Relaxed point defects in RbFe2P2 (I4/mmm)

Each is one defect in a periodic cell, named by the atoms that it adds and removes. Nearby atoms may have rearranged, and its site needn't be the most stable one. Unless it was free, the lattice is the bulk crystal's, which may come from another functional.

One interstitial Mg atom (Fe32MgP32Rb16, net moment 1.1 μB), relaxed in r2SCAN with the lattice free:
81
Lattice="7.7848 7.7876 0.0057 11.48 -3.6966 0.0064 -23.0665 -0.2982 -14.2249" pbc="T T T"
Rb -19.223 -0.243 -14.22
Rb -11.518 -0.153 -14.197
Rb -15.318 3.651 -14.199
Rb -7.614 3.722 -14.213
P -9.529 5.631 -12.089
P -13.388 -2.095 -11.979
P -9.612 -2.051 -11.957
P -9.58 1.713 -11.978
P -17.253 1.78 -11.983
P -13.461 5.584 -11.984
P -13.425 1.738 -11.938
P -5.734 1.857 -11.949
Fe -17.278 -0.187 -10.883
Fe -9.571 3.677 -10.865
Fe -11.485 5.593 -10.886
Fe -7.57 5.67 -10.867
Fe -7.714 -1.989 -10.687
Fe -13.456 -0.166 -10.674
Fe -9.574 -0.17 -10.657
Fe -5.783 -0.029 -10.653
Fe -15.327 1.708 -10.669
Fe -11.51 1.785 -10.679
Fe -7.647 1.788 -10.689
Fe -3.851 1.898 -10.653
Fe -13.383 3.66 -10.682
Fe -5.669 3.757 -10.683
Fe -1.893 3.821 -10.69
Fe -3.711 5.685 -10.652
P -11.415 3.754 -9.474
P -7.671 3.787 -9.482
P 0.106 3.802 -9.483
P -7.644 7.52 -9.474
P -11.526 -0.148 -9.415
P -7.682 -0.102 -9.376
P -3.832 -0.056 -9.409
P -3.781 3.788 -9.37
Mg 1.912 1.929 -9.215
Rb -5.78 -2.001 -7.155
Rb -9.572 1.799 -7.156
Rb -1.881 1.897 -7.152
Rb -5.677 5.689 -7.153
Rb -1.93 -1.945 -7.078
Rb -5.73 1.852 -7.08
Rb -1.825 5.73 -7.078
Rb 1.979 1.949 -6.394
P -7.668 -0.1 -4.796
P -3.822 -0.055 -4.832
P 3.88 0.03 -4.766
P -3.777 3.793 -4.792
P 0.05 3.861 -4.772
P 7.749 3.945 -4.826
P 0.009 -0.01 -4.749
P 3.922 3.903 -4.744
Fe -3.779 1.844 -3.55
Fe 3.819 -1.87 -3.515
Fe -1.937 -0.003 -3.526
Fe 1.96 -0.009 -3.493
Fe 5.777 0.089 -3.512
Fe 9.631 0.104 -3.513
Fe 0.009 1.942 -3.496
Fe 3.918 1.95 -3.49
Fe 7.706 2.046 -3.544
Fe 11.589 2.063 -3.512
Fe 1.967 3.901 -3.493
Fe 5.866 3.894 -3.52
Fe 9.647 3.988 -3.544
Fe 3.913 5.849 -3.521
Fe 7.801 5.83 -3.523
Fe 2.064 7.69 -3.545
P 5.767 -1.861 -2.284
P 1.962 1.947 -2.263
P 9.639 2.054 -2.283
P 5.858 5.839 -2.278
P 9.583 -1.799 -2.242
P 5.824 1.992 -2.242
P 13.49 2.11 -2.239
P 9.7 5.87 -2.243
Rb 0.013 -0.005 -0.035
Rb 7.719 0.114 -0.046
Rb 3.913 3.896 -0.032
Rb 11.573 3.975 -0.039
